Relaxed structures from a DFT study of the gas-phase reaction Si(OCH3)3(CH2CH2CH3) + Si(O)(OSiH3)3 → Si(OCH3)3(CH2CH2CH2) + Si(OH)(OSiH3)3; second reactant: a molecular model of a non-bridging oxygen, surface modeled: silica

They can include metastable forms and fragments. Learned potentials proposed many of the starting structures.

A free molecule (6 C, 15 H, 3 O and 1 Si atoms, doublet), relaxed in ωB97X-D3(BJ):
25
pbc="F F F"
C -0.742 -2.643 0.188
H -0.765 -3.736 0.241
H -0.414 -2.182 -0.748
C -0.957 -1.825 1.418
H -0.051 -1.874 2.06
H -1.753 -2.287 2.032
C -1.286 -0.346 1.151
H -2.232 -0.261 0.589
H -1.452 0.18 2.105
Si 0.044 0.584 0.248
O 1.545 0.24 0.793
C 2.415 -0.748 0.268
H 2.085 -1.761 0.553
H 2.465 -0.693 -0.831
H 3.421 -0.577 0.682
O 0.081 0.257 -1.367
C -1.057 0.444 -2.189
H -0.741 0.402 -3.243
H -1.806 -0.35 -2.018
H -1.536 1.421 -2.005
O -0.263 2.171 0.507
C 0.584 3.186 -0.008
H 0.665 3.122 -1.107
H 0.155 4.164 0.258
H 1.596 3.112 0.422

The products' complex (6 C, 25 H, 7 O and 5 Si atoms, doublet), relaxed in ωB97X-D3(BJ):
43
pbc="F F F"
C -1.651 -1.272 2.034
H 0.826 0.68 1.014
H -0.566 -1.131 2.007
H -2.155 -1.193 3.002
C -2.446 -1.42 0.777
H -1.825 -1.913 0.012
H -3.308 -2.085 0.961
C -2.975 -0.08 0.203
H -3.641 -0.274 -0.656
H -3.6 0.44 0.95
Si -1.642 1.071 -0.369
O -0.674 1.644 0.839
C -1.207 2.336 1.962
H -1.678 1.628 2.664
H -0.382 2.85 2.475
H -1.953 3.085 1.648
O -2.383 2.312 -1.137
C -1.634 3.359 -1.74
H -1.03 3.9 -0.992
H -0.954 2.966 -2.515
H -2.338 4.064 -2.207
O -0.522 0.341 -1.312
C -0.854 -0.46 -2.437
H -1.598 -1.23 -2.176
H -1.252 0.162 -3.256
H 0.061 -0.965 -2.777
O 1.594 0.092 1.142
Si 2.063 -0.921 -0.035
O 3.415 -1.64 0.523
Si 4.424 -1.31 1.777
H 5.595 -2.214 1.657
H 3.746 -1.558 3.074
H 4.884 0.101 1.723
O 0.989 -2.112 -0.332
Si 0.875 -3.629 0.29
H 1.851 -4.536 -0.365
H 1.121 -3.62 1.755
H -0.499 -4.121 0.023
O 2.388 -0.16 -1.429
Si 2.248 1.354 -2.04
H 1.695 2.304 -1.044
H 3.602 1.816 -2.442
H 1.388 1.339 -3.251

The reactants' complex (6 C, 25 H, 7 O and 5 Si atoms, doublet), relaxed in ωB97X-D3(BJ):
43
pbc="F F F"
C 3.235 2.259 -2.355
H 4.1 1.609 -2.571
H 3.407 2.722 -1.369
H 3.223 3.063 -3.108
C 1.932 1.461 -2.363
H 1.085 2.139 -2.168
H 1.757 1.041 -3.368
C 1.919 0.326 -1.329
H 2.73 -0.392 -1.543
H 2.113 0.719 -0.317
Si 0.32 -0.59 -1.277
O 0.274 -1.8 -0.151
C 1.333 -2.742 -0.059
H 0.972 -3.62 0.498
H 1.667 -3.073 -1.058
H 2.188 -2.308 0.484
O -0.875 0.444 -0.842
C -2.251 0.211 -1.103
H -2.494 0.477 -2.145
H -2.527 -0.841 -0.924
H -2.845 0.839 -0.424
O 0.059 -1.248 -2.756
C -0.858 -2.289 -3.041
H -0.452 -2.906 -3.858
H -1.828 -1.877 -3.365
H -1.028 -2.936 -2.163
O 0.774 -0.25 1.86
Si -0.757 0.205 2.344
O -1.191 1.676 1.833
Si -0.681 2.894 0.853
H -1.633 3.092 -0.264
H 0.689 2.647 0.349
H -0.666 4.13 1.679
O -1.842 -0.884 1.864
Si -1.975 -2.52 1.767
H -0.724 -3.196 2.185
H -3.07 -2.934 2.682
H -2.347 -2.915 0.387
O -0.647 0.266 3.963
Si -0.751 1.504 5.045
H -0.337 0.979 6.368
H -2.146 2.006 5.12
H 0.149 2.614 4.642
